Relaxed structures from a DFT study of W on Hf's site next to interstitial O in HfZrO4 (Pc)

They can include metastable forms and reference structures, such as a clean host or a free molecule. Learned potentials proposed many of the starting structures, and made any amorphous part.

A periodic cell (Hf23O97WZr24, charge +2), relaxed in HSE06:
145
Lattice="-5.2703 -10.0914 5.0721 -5.2277 5.0457 -10.1443 5.2845 -5.0457 -10.1443" pbc="T T T"
Zr -0.073 -1.159 -17.811
O -1.308 -4.839 -16.481
O -1.354 0.052 -16.467
O -0.63 -2.451 -16.022
W 0.18 -3.974 -15.414
Hf -2.422 -6.249 -15.232
Hf -2.471 -1.161 -15.167
O -0.985 -4.754 -14.087
O -3.719 -5.182 -13.957
O 0.546 -2.587 -14.012
O -3.814 -0.186 -13.952
O -1.199 0.211 -13.956
O -4.488 -7.895 -13.424
O -1.871 -7.149 -13.42
O -4.534 -2.855 -13.411
O -1.921 -2.128 -13.343
Zr -2.728 -8.875 -12.67
Zr -5.371 -6.238 -12.659
Zr -0.082 -6.197 -12.672
O 0.715 -2.972 -12.675
Zr -2.77 1.206 -12.676
Zr 2.647 -3.891 -12.582
Zr -2.778 -3.806 -12.645
Zr -0.184 -1.071 -12.578
O -1.359 -4.845 -11.465
O -4.015 -10.322 -11.385
O -1.406 -9.919 -11.393
O 1.319 -5.284 -11.419
O -4.005 -5.227 -11.408
O 3.937 -4.893 -11.367
O -4.012 -0.182 -11.398
O -1.381 0.213 -11.393
O -3.319 -7.903 -10.88
O -5.948 -7.261 -10.865
O -0.685 -7.232 -10.915
O -3.33 -2.857 -10.856
O -5.963 -2.194 -10.857
O -3.323 2.201 -10.876
O 2.043 -2.945 -10.676
O -0.686 -2.122 -10.724
Hf -2.417 -6.208 -10.166
Hf -5.073 -3.893 -10.151
Hf -2.47 -11.284 -10.126
Hf -5.045 -8.924 -10.121
Hf 0.176 -8.922 -10.143
Hf 2.831 -6.249 -10.13
Hf 0.235 -3.855 -10.14
Hf -2.438 -1.176 -10.111
Hf -5.059 1.168 -10.141
O -1.193 -9.945 -8.887
O -3.804 -5.24 -8.888
O 1.445 -5.247 -8.871
O -6.439 -4.867 -8.877
O -1.179 -4.86 -8.911
O 4.091 -4.854 -8.868
O -3.819 -0.193 -8.852
O -6.456 0.174 -8.883
O -1.182 0.198 -8.867
O -3.802 -10.229 -8.845
O -1.888 -7.231 -8.374
O -4.544 -2.898 -8.358
O -4.516 2.182 -8.369
O -1.967 -12.281 -8.331
O -4.538 -7.912 -8.326
O 0.723 -7.921 -8.336
O -7.17 -7.206 -8.318
O 3.371 -7.224 -8.333
O 0.707 -2.903 -8.279
O -7.188 -2.178 -8.346
O -1.935 -2.158 -8.294
Zr -5.433 -1.254 -7.675
Zr -0.136 -11.27 -7.605
Zr -2.749 -8.895 -7.589
Zr 2.465 -8.889 -7.635
Zr -5.385 -6.226 -7.601
Zr -0.143 -6.218 -7.614
Zr -8.025 -3.887 -7.616
Zr -2.762 -3.874 -7.616
Zr 2.497 -3.879 -7.597
Zr -0.145 -1.193 -7.599
Zr -2.738 1.194 -7.649
O -4.002 -10.278 -6.293
O 1.265 -10.281 -6.346
O -1.371 -9.908 -6.329
O -9.256 -5.225 -6.325
O -4.012 -5.214 -6.334
O 1.236 -5.247 -6.325
O -1.389 -4.858 -6.345
O -6.64 -4.847 -6.333
O -4.128 -0.161 -6.341
O -1.443 0.16 -6.321
O -0.7 -12.295 -5.819
O -3.329 -7.89 -5.79
O 1.957 -7.904 -5.794
O -5.953 -7.218 -5.777
O -0.699 -7.234 -5.8
O -8.583 -2.853 -5.798
O 1.941 -2.892 -5.774
O -3.346 -2.818 -5.822
O -5.973 -2.181 -5.83
O -0.7 -2.181 -5.76
O -3.416 2.085 -5.832
Hf 0.205 -13.953 -5.063
Hf 0.2 -8.915 -5.071
Hf -7.685 -6.212 -5.081
Hf -2.437 -6.213 -5.062
Hf -5.062 -3.86 -5.084
Hf 0.183 -3.88 -5.082
Hf -2.42 -11.265 -5.031
Hf -5.049 -8.892 -5.039
Hf -2.413 -1.199 -5.034
O -3.814 0.051 -3.912
O -3.811 -10.268 -3.78
O -1.158 -9.926 -3.802
O -9.068 -5.214 -3.793
O -3.83 -5.201 -3.805
O -1.204 -4.852 -3.806
O -6.447 -4.829 -3.795
O -1.16 0.163 -3.775
O -4.553 -7.904 -3.251
O -7.183 -7.209 -3.275
O -1.931 -7.22 -3.26
O 0.697 -2.886 -3.268
O -4.516 -2.792 -3.313
O -1.907 -12.264 -3.218
O -1.939 -2.142 -3.236
Zr -2.782 -8.907 -2.512
Zr -5.425 -6.218 -2.527
Zr -0.173 -6.223 -2.519
Zr -2.784 -3.863 -2.524
Zr -0.113 -1.203 -2.516
O -1.414 -9.919 -1.255
O -4.063 -5.226 -1.266
O -1.425 -4.87 -1.266
O -4.054 -10.283 -1.249
O -3.377 -7.899 -0.722
O -6.05 -7.268 -0.734
O -3.35 -2.884 -0.704
O -0.721 -2.208 -0.721
Hf -2.459 -11.282 0.004
Hf -5.097 -8.922 0.004
Hf -2.481 -6.217 -0.012
O -3.83 -10.283 1.271
O -3.853 -5.227 1.256
O -4.582 -7.921 1.807

A periodic cell (Hf23O97WZr24), relaxed in HSE06:
145
Lattice="-5.2703 -10.0914 5.0721 -5.2277 5.0457 -10.1443 5.2845 -5.0457 -10.1443" pbc="T T T"
Zr -0.104 -1.205 -17.731
O -1.356 -4.847 -16.459
O -1.373 0.166 -16.463
O -0.674 -2.189 -15.906
Hf -2.402 -6.224 -15.222
Hf 0.214 -3.888 -15.213
Hf -2.416 -1.196 -15.198
O -3.772 -5.24 -13.917
O -1.178 -4.856 -13.933
O -3.792 -0.156 -13.95
O -1.169 0.189 -13.928
O -4.396 -2.794 -13.545
O -4.547 -7.945 -13.366
O -1.895 -7.217 -13.398
O 0.729 -2.874 -13.402
O -1.89 -2.177 -13.359
Zr -2.768 -8.906 -12.697
Zr -0.129 -6.247 -12.673
Zr -2.76 -3.897 -12.688
Zr 2.493 -3.858 -12.66
Zr -0.115 -1.187 -12.66
Zr -2.735 1.198 -12.667
Zr -5.411 -6.241 -12.602
O -5.869 -3.203 -11.523
O -3.998 -10.278 -11.398
O -1.382 -9.898 -11.431
O 1.226 -5.235 -11.4
O -1.422 -4.859 -11.396
O 3.849 -4.894 -11.387
O -3.988 -0.241 -11.42
O -1.358 0.225 -11.389
O -4.117 -5.126 -11.332
O -3.328 -7.876 -10.886
O -0.695 -7.218 -10.859
O 1.911 -2.839 -10.89
O -0.719 -2.184 -10.855
O -3.328 2.176 -10.874
O -5.953 -7.296 -10.797
O -3.331 -2.871 -10.678
Hf -2.433 -11.255 -10.155
Hf 0.179 -8.917 -10.166
Hf -5.054 -8.938 -10.137
Hf -2.452 -6.211 -10.136
Hf 2.823 -6.25 -10.133
Hf 0.201 -3.863 -10.136
Hf -2.371 -1.097 -10.107
Hf -5.055 1.12 -10.135
W -4.977 -3.6 -9.995
O -5.685 -1.853 -9.712
O -6.292 -4.737 -9.148
O -3.809 -10.276 -8.862
O -1.209 -9.892 -8.893
O 1.453 -5.223 -8.891
O -3.789 -5.12 -8.908
O -1.161 -4.86 -8.866
O 4.085 -4.92 -8.87
O -3.788 -0.15 -8.868
O -1.158 0.193 -8.867
O -6.517 0.323 -8.84
O -1.92 -12.278 -8.373
O 0.708 -7.912 -8.362
O -4.518 -7.886 -8.342
O -7.135 -7.159 -8.284
O -1.934 -7.193 -8.336
O 3.323 -7.192 -8.304
O 0.725 -2.86 -8.346
O -1.913 -2.146 -8.315
O -4.548 2.173 -8.349
O -4.517 -2.986 -8.116
O -7.364 -2.032 -8.032
Zr -5.359 -6.192 -7.651
Zr -0.179 -11.256 -7.598
Zr -2.769 -8.905 -7.602
Zr 2.476 -8.889 -7.593
Zr -0.126 -6.241 -7.611
Zr -2.683 -3.854 -7.56
Zr 2.505 -3.891 -7.626
Zr -5.452 -1.166 -7.633
Zr -0.116 -1.163 -7.582
Zr -2.771 1.198 -7.583
Zr -8.111 -3.808 -7.518
O -6.642 -4.855 -6.439
O -4.029 -10.263 -6.315
O 1.229 -10.289 -6.319
O -1.406 -9.916 -6.344
O -3.993 -5.255 -6.346
O 1.236 -5.252 -6.332
O -9.314 -5.226 -6.299
O -1.362 -4.876 -6.311
O -4.039 -0.199 -6.339
O -1.446 0.189 -6.315
O -0.723 -12.3 -5.84
O -3.321 -7.906 -5.798
O 1.937 -7.903 -5.821
O -0.703 -7.259 -5.83
O -5.93 -7.203 -5.795
O 1.894 -2.874 -5.846
O -0.716 -2.204 -5.804
O -3.351 2.201 -5.804
O -8.612 -2.894 -5.696
O -3.291 -2.892 -5.734
O -5.943 -2.18 -5.743
Hf 0.195 -8.929 -5.077
Hf -7.686 -6.219 -5.094
Hf -2.436 -6.234 -5.083
Hf -5.041 -3.865 -5.087
Hf 0.188 -3.878 -5.086
Hf -2.449 -1.179 -5.061
Hf 0.138 -13.954 -5.02
Hf -2.438 -11.261 -5.044
Hf -5.033 -8.883 -5.042
O -6.447 -4.863 -3.861
O -3.784 -10.26 -3.769
O -1.14 -9.922 -3.826
O -9.07 -5.246 -3.798
O -3.801 -5.225 -3.807
O -1.165 -4.859 -3.793
O -3.823 -0.183 -3.799
O -1.189 0.161 -3.791
O -1.875 -12.383 -3.377
O -7.169 -7.225 -3.291
O -1.883 -7.214 -3.338
O 0.759 -2.827 -3.314
O -1.914 -2.199 -3.251
O -4.51 -7.896 -3.234
O -4.543 -2.891 -3.24
Zr -0.127 -6.256 -2.619
Zr -5.404 -6.217 -2.558
Zr -2.699 -8.885 -2.454
Zr -2.765 -3.894 -2.511
Zr -0.159 -1.195 -2.516
O -1.784 -10.399 -1.514
O -4.044 -5.242 -1.255
O -1.397 -5.058 -1.253
O -4.178 -10.22 -1.2
O -0.743 -2.272 -0.751
O -5.971 -7.223 -0.744
O -3.341 -2.892 -0.715
O -3.248 -7.905 -0.622
Hf -2.552 -11.339 0.026
Hf -5.122 -8.894 0.036
Hf -2.498 -6.196 0.141
O -3.81 -10.236 1.311
O -3.893 -5.213 1.273
O -4.618 -7.905 1.836

A periodic cell (Hf23O97WZr24, charge -1, net moment 1 μB), relaxed in HSE06:
145
Lattice="-5.2703 -10.0914 5.0721 -5.2277 5.0457 -10.1443 5.2845 -5.0457 -10.1443" pbc="T T T"
Zr -0.106 -1.199 -17.733
O -1.354 -4.846 -16.461
O -1.374 0.17 -16.461
O -0.67 -2.189 -15.907
Hf -2.4 -6.236 -15.235
Hf 0.212 -3.896 -15.222
Hf -2.416 -1.197 -15.196
O -3.786 -0.159 -13.954
O -3.772 -5.239 -13.944
O -1.173 -4.859 -13.939
O -1.163 0.188 -13.927
O -4.385 -2.787 -13.576
O -4.544 -7.945 -13.367
O -1.9 -7.211 -13.389
O 0.734 -2.876 -13.402
O -1.878 -2.173 -13.364
Zr -2.765 -8.905 -12.694
Zr -0.127 -6.245 -12.679
Zr -2.762 -3.896 -12.695
Zr 2.494 -3.862 -12.666
Zr -0.113 -1.187 -12.658
Zr -2.743 1.186 -12.662
Zr -5.4 -6.235 -12.607
O -5.881 -3.129 -11.555
O -4 -10.278 -11.394
O -1.384 -9.898 -11.422
O 1.238 -5.235 -11.404
O -4.072 -5.149 -11.381
O -1.398 -4.854 -11.406
O 3.862 -4.89 -11.391
O -3.991 -0.232 -11.428
O -1.361 0.217 -11.387
O -3.319 -7.885 -10.878
O -0.694 -7.217 -10.86
O 1.922 -2.841 -10.888
O -3.327 2.17 -10.863
O -5.942 -7.287 -10.789
O -0.699 -2.176 -10.846
O -3.303 -2.855 -10.746
Hf -2.432 -11.254 -10.15
Hf 0.184 -8.919 -10.167
Hf -2.453 -6.2 -10.155
Hf -5.051 -8.931 -10.127
Hf 2.831 -6.245 -10.132
Hf 0.204 -3.863 -10.141
Hf -2.385 -1.11 -10.114
Hf -5.058 1.109 -10.134
W -4.967 -3.611 -10.025
O -5.69 -1.783 -9.704
O -6.421 -4.737 -9.015
O -3.804 -10.271 -8.857
O -1.203 -9.893 -8.89
O 1.449 -5.217 -8.893
O -3.831 -5.12 -8.943
O -1.178 -4.853 -8.879
O 4.088 -4.906 -8.874
O -3.773 -0.134 -8.872
O -1.147 0.193 -8.863
O -6.525 0.353 -8.833
O -1.916 -12.276 -8.366
O 0.706 -7.907 -8.366
O -4.525 -7.877 -8.334
O -7.151 -7.175 -8.275
O -1.941 -7.182 -8.343
O 3.318 -7.175 -8.298
O 0.72 -2.861 -8.342
O -1.922 -2.144 -8.31
O -4.547 2.178 -8.341
O -4.545 -3.006 -8.072
O -7.383 -2.02 -7.999
Zr -5.393 -6.163 -7.665
Zr -0.166 -11.267 -7.604
Zr -2.771 -8.892 -7.599
Zr 2.477 -8.889 -7.599
Zr -0.132 -6.232 -7.62
Zr -2.711 -3.851 -7.57
Zr 2.505 -3.884 -7.619
Zr -8.064 -3.849 -7.564
Zr -5.453 -1.187 -7.648
Zr -0.111 -1.159 -7.583
Zr -2.768 1.196 -7.584
O -3.992 -5.264 -6.358
O -6.639 -4.859 -6.382
O -4.026 -10.261 -6.312
O 1.231 -10.287 -6.333
O -1.403 -9.918 -6.347
O -9.294 -5.237 -6.312
O 1.234 -5.249 -6.335
O -1.361 -4.864 -6.322
O -4.03 -0.204 -6.345
O -1.437 0.19 -6.315
O -0.709 -12.295 -5.83
O -3.316 -7.909 -5.794
O 1.941 -7.9 -5.83
O -0.705 -7.258 -5.85
O -5.933 -7.209 -5.785
O 1.902 -2.869 -5.834
O -0.705 -2.193 -5.793
O -3.344 2.196 -5.796
O -8.591 -2.91 -5.695
O -3.28 -2.905 -5.721
O -5.93 -2.175 -5.722
Hf 0.199 -8.931 -5.089
Hf -7.685 -6.228 -5.083
Hf -2.433 -6.226 -5.096
Hf -5.044 -3.871 -5.087
Hf 0.192 -3.878 -5.081
Hf -2.449 -1.181 -5.065
Hf 0.164 -13.956 -5.036
Hf -2.434 -11.258 -5.044
Hf -5.031 -8.882 -5.036
O -3.773 -10.258 -3.766
O -1.134 -9.919 -3.825
O -9.069 -5.246 -3.797
O -3.801 -5.227 -3.816
O -6.443 -4.861 -3.838
O -1.165 -4.867 -3.797
O -3.827 -0.187 -3.803
O -1.206 0.166 -3.793
O -1.884 -12.368 -3.361
O -1.89 -7.212 -3.36
O -7.167 -7.223 -3.277
O 0.742 -2.844 -3.295
O -4.508 -7.896 -3.226
O -4.545 -2.895 -3.235
O -1.918 -2.195 -3.246
Zr -0.134 -6.283 -2.602
Zr -5.398 -6.216 -2.551
Zr -2.764 -3.899 -2.514
Zr -0.162 -1.195 -2.519
Zr -2.678 -8.876 -2.442
O -1.743 -10.367 -1.483
O -4.046 -5.233 -1.265
O -1.404 -5.041 -1.257
O -4.161 -10.214 -1.21
O -5.968 -7.22 -0.732
O -3.337 -2.886 -0.714
O -0.737 -2.264 -0.739
O -3.254 -7.905 -0.61
Hf -2.536 -11.317 0.041
Hf -5.122 -8.899 0.035
Hf -2.464 -6.211 0.156
O -3.856 -10.265 1.302
O -3.889 -5.215 1.265
O -4.61 -7.925 1.84

A periodic cell (Hf23O97WZr24, charge +2), relaxed in DD-r2SCAN (20.5% exact exchange):
145
Lattice="-5.2573 -10.0683 5.0593 -5.2122 5.0342 -10.1186 5.2723 -5.0342 -10.1186" pbc="T T T"
Zr -0.07 -1.157 -17.765
O -1.292 -4.822 -16.44
O -1.338 0.06 -16.424
O -0.628 -2.436 -15.967
W 0.182 -3.965 -15.373
Hf -2.414 -6.234 -15.193
Hf -2.456 -1.159 -15.132
O -0.996 -4.731 -14.049
O 0.552 -2.594 -13.964
O -3.718 -5.181 -13.925
O -3.805 -0.195 -13.92
O -1.197 0.213 -13.923
O -4.482 -7.889 -13.379
O -1.872 -7.121 -13.376
O -4.524 -2.861 -13.366
O -1.914 -2.116 -13.302
Zr -2.717 -8.856 -12.637
Zr -5.352 -6.22 -12.629
Zr -0.078 -6.18 -12.642
Zr -2.762 -3.804 -12.618
O 0.695 -2.988 -12.624
Zr -2.758 1.2 -12.644
Zr 2.639 -3.882 -12.55
Zr -0.174 -1.07 -12.547
O -3.995 -10.3 -11.357
O -1.392 -9.894 -11.363
O 1.325 -5.277 -11.389
O -3.982 -5.218 -11.38
O -1.344 -4.83 -11.432
O -3.99 -0.186 -11.37
O -1.365 0.217 -11.365
O 3.935 -4.878 -11.34
O -0.678 -7.213 -10.875
O -3.304 -7.889 -10.839
O -5.925 -7.238 -10.825
O -3.311 -2.855 -10.818
O -5.939 -2.184 -10.814
O -3.308 2.19 -10.834
O -0.674 -2.109 -10.678
O 2.044 -2.943 -10.634
Hf -2.462 -11.255 -10.099
Hf -5.031 -8.905 -10.097
Hf 0.177 -8.904 -10.118
Hf -2.408 -6.193 -10.14
Hf 2.825 -6.233 -10.105
Hf -5.055 -3.886 -10.126
Hf 0.234 -3.849 -10.115
Hf -2.43 -1.171 -10.087
Hf -5.044 1.162 -10.116
O -1.195 -9.915 -8.867
O -3.8 -5.236 -8.869
O 1.436 -5.242 -8.853
O -6.428 -4.849 -8.859
O -1.182 -4.841 -8.89
O -6.444 0.18 -8.862
O -3.798 -10.212 -8.826
O 4.074 -4.837 -8.849
O -3.815 -0.201 -8.833
O -1.185 0.205 -8.848
O -1.972 -12.24 -8.295
O -4.532 -7.905 -8.293
O 0.714 -7.914 -8.304
O -7.157 -7.18 -8.287
O -1.889 -7.204 -8.342
O 3.354 -7.196 -8.301
O -4.538 -2.903 -8.326
O -7.176 -2.161 -8.312
O -1.938 -2.142 -8.262
O -4.512 2.164 -8.336
O 0.698 -2.908 -8.246
Zr -5.413 -1.249 -7.656
Zr -0.133 -11.243 -7.586
Zr -2.738 -8.876 -7.57
Zr 2.461 -8.871 -7.617
Zr -5.368 -6.21 -7.583
Zr -0.139 -6.202 -7.594
Zr -8.001 -3.88 -7.598
Zr -2.751 -3.866 -7.598
Zr 2.493 -3.87 -7.579
Zr -0.142 -1.19 -7.582
Zr -2.73 1.19 -7.631
O -3.979 -10.26 -6.278
O 1.272 -10.262 -6.33
O -1.357 -9.881 -6.313
O -9.223 -5.217 -6.31
O -3.991 -5.206 -6.318
O 1.244 -5.239 -6.309
O -6.613 -4.832 -6.317
O -1.375 -4.843 -6.328
O -4.107 -0.162 -6.323
O -1.431 0.164 -6.306
O -0.692 -12.262 -5.79
O -3.315 -7.877 -5.762
O 1.957 -7.893 -5.766
O -0.693 -7.213 -5.771
O -8.554 -2.852 -5.77
O -3.333 -2.815 -5.795
O -5.951 -2.169 -5.801
O -3.409 2.081 -5.806
O -5.931 -7.197 -5.748
O 1.941 -2.888 -5.746
O -0.694 -2.171 -5.732
Hf 0.205 -13.924 -5.051
Hf 0.2 -8.897 -5.059
Hf -7.664 -6.195 -5.069
Hf -5.048 -3.854 -5.071
Hf 0.185 -3.874 -5.07
Hf -2.413 -11.238 -5.019
Hf -5.035 -8.874 -5.028
Hf -2.43 -6.196 -5.05
Hf -2.407 -1.192 -5.024
O -3.817 0.04 -3.901
O -3.808 -10.252 -3.774
O -1.164 -9.894 -3.795
O -9.049 -5.209 -3.788
O -3.826 -5.197 -3.798
O -6.435 -4.811 -3.788
O -1.206 -4.833 -3.799
O -1.166 0.171 -3.77
O -7.172 -7.181 -3.256
O -4.512 -2.798 -3.293
O -1.91 -12.224 -3.198
O -4.548 -7.898 -3.232
O -1.932 -7.192 -3.241
O 0.687 -2.891 -3.248
O -1.945 -2.124 -3.218
Zr -2.772 -8.889 -2.508
Zr -5.408 -6.203 -2.522
Zr -0.168 -6.208 -2.514
Zr -2.775 -3.855 -2.518
Zr -0.113 -1.199 -2.512
O -1.4 -9.891 -1.252
O -4.044 -5.218 -1.263
O -1.412 -4.855 -1.262
O -4.034 -10.263 -1.247
O -3.364 -7.885 -0.707
O -6.033 -7.249 -0.718
O -3.336 -2.883 -0.687
O -0.715 -2.199 -0.707
Hf -2.452 -11.254 0.002
Hf -5.083 -8.905 0.002
Hf -2.474 -6.201 -0.012
O -3.851 -5.223 1.25
O -3.829 -10.267 1.263
O -4.579 -7.914 1.812

A periodic cell (Hf23O97WZr24), relaxed in DD-r2SCAN (20.5% exact exchange):
145
Lattice="-5.2573 -10.0683 5.0593 -5.2122 5.0342 -10.1186 5.2723 -5.0342 -10.1186" pbc="T T T"
Zr -0.096 -1.197 -17.687
O -1.339 -4.829 -16.417
O -1.356 0.173 -16.421
O -0.663 -2.177 -15.852
Hf -2.392 -6.207 -15.184
Hf 0.218 -3.878 -15.173
Hf -2.405 -1.188 -15.158
O -3.765 -5.234 -13.883
O -1.178 -4.835 -13.901
O -3.782 -0.158 -13.917
O -1.166 0.198 -13.894
O -4.382 -2.791 -13.509
O -1.892 -7.187 -13.354
O 0.725 -2.876 -13.357
O -4.536 -7.936 -13.325
O -1.886 -2.158 -13.315
Zr -2.753 -8.885 -12.667
Zr -2.749 -3.885 -12.657
Zr -5.389 -6.225 -12.571
Zr -0.123 -6.228 -12.642
Zr 2.494 -3.849 -12.629
Zr -0.108 -1.18 -12.627
Zr -2.721 1.196 -12.634
O -5.849 -3.192 -11.496
O -3.974 -10.254 -11.369
O -1.365 -9.868 -11.4
O 1.237 -5.225 -11.371
O 3.854 -4.876 -11.358
O -1.407 -4.841 -11.366
O -3.965 -0.243 -11.389
O -1.341 0.23 -11.357
O -4.099 -5.109 -11.303
O 1.914 -2.834 -10.851
O -3.313 -7.856 -10.849
O -5.928 -7.271 -10.751
O -0.686 -7.194 -10.816
O -0.711 -2.174 -10.814
O -3.311 2.168 -10.831
O -3.318 -2.864 -10.635
Hf -2.421 -11.225 -10.129
Hf -5.036 -8.917 -10.111
Hf 0.183 -8.896 -10.139
Hf -2.443 -6.191 -10.111
Hf 2.821 -6.231 -10.108
Hf 0.205 -3.854 -10.112
Hf -2.36 -1.09 -10.08
Hf -5.038 1.118 -10.109
W -4.965 -3.589 -9.968
O -5.665 -1.846 -9.689
O -6.291 -4.709 -9.116
O -1.207 -9.86 -8.872
O 1.446 -5.216 -8.871
O -3.787 -5.109 -8.889
O 4.073 -4.9 -8.851
O -3.8 -10.257 -8.842
O -1.163 -4.838 -8.847
O -3.779 -0.153 -8.845
O -1.156 0.202 -8.845
O -6.5 0.328 -8.821
O -1.916 -12.237 -8.341
O -4.509 -7.877 -8.309
O 0.701 -7.902 -8.33
O -1.934 -7.161 -8.305
O 3.312 -7.164 -8.274
O 0.719 -2.862 -8.316
O -1.912 -2.127 -8.282
O -4.538 2.16 -8.317
O -7.121 -7.128 -8.25
O -4.512 -2.985 -8.082
O -7.344 -2.013 -8.003
Zr -0.171 -11.228 -7.579
Zr -2.756 -8.882 -7.581
Zr 2.474 -8.866 -7.572
Zr -5.339 -6.175 -7.631
Zr -0.121 -6.222 -7.593
Zr 2.503 -3.882 -7.607
Zr -5.429 -1.158 -7.61
Zr -0.109 -1.157 -7.561
Zr -2.757 1.197 -7.563
Zr -8.074 -3.802 -7.509
Zr -2.672 -3.843 -7.54
O -6.609 -4.836 -6.416
O 1.237 -10.267 -6.302
O -4.006 -10.24 -6.296
O -1.39 -9.888 -6.326
O -9.273 -5.217 -6.285
O -3.969 -5.244 -6.33
O 1.245 -5.241 -6.315
O -1.346 -4.858 -6.295
O -4.015 -0.199 -6.32
O -1.429 0.194 -6.297
O -0.712 -12.266 -5.813
O -3.305 -7.888 -5.771
O 1.94 -7.886 -5.795
O -5.906 -7.181 -5.766
O -0.695 -7.236 -5.805
O 1.895 -2.867 -5.822
O -0.707 -2.193 -5.775
O -3.334 2.195 -5.776
O -8.576 -2.891 -5.673
O -3.275 -2.887 -5.707
O -5.918 -2.166 -5.713
Hf 0.197 -8.909 -5.064
Hf -7.662 -6.201 -5.081
Hf -2.425 -6.215 -5.071
Hf -5.026 -3.857 -5.075
Hf 0.192 -3.869 -5.072
Hf 0.146 -13.923 -5.011
Hf -2.427 -11.232 -5.031
Hf -5.015 -8.863 -5.027
Hf -2.44 -1.171 -5.048
O -6.434 -4.842 -3.852
O -3.776 -10.243 -3.759
O -1.14 -9.887 -3.814
O -9.049 -5.24 -3.792
O -3.795 -5.217 -3.801
O -1.165 -4.838 -3.785
O -3.817 -0.188 -3.791
O -1.19 0.17 -3.784
O -1.871 -12.343 -3.36
O -7.152 -7.195 -3.272
O -1.883 -7.185 -3.322
O 0.754 -2.827 -3.296
O -4.501 -7.887 -3.214
O -4.535 -2.894 -3.219
O -1.913 -2.18 -3.232
Zr -5.384 -6.199 -2.551
Zr -0.123 -6.241 -2.611
Zr -2.753 -3.883 -2.505
Zr -0.153 -1.187 -2.51
Zr -2.686 -8.864 -2.445
O -1.769 -10.371 -1.502
O -4.156 -10.195 -1.196
O -4.02 -5.233 -1.25
O -1.382 -5.039 -1.247
O -5.948 -7.2 -0.728
O -3.326 -2.887 -0.7
O -0.735 -2.26 -0.738
O -3.232 -7.889 -0.603
Hf -2.543 -11.309 0.028
Hf -5.105 -8.873 0.036
Hf -2.489 -6.175 0.139
O -3.807 -10.218 1.305
O -3.887 -5.205 1.267
O -4.608 -7.897 1.842
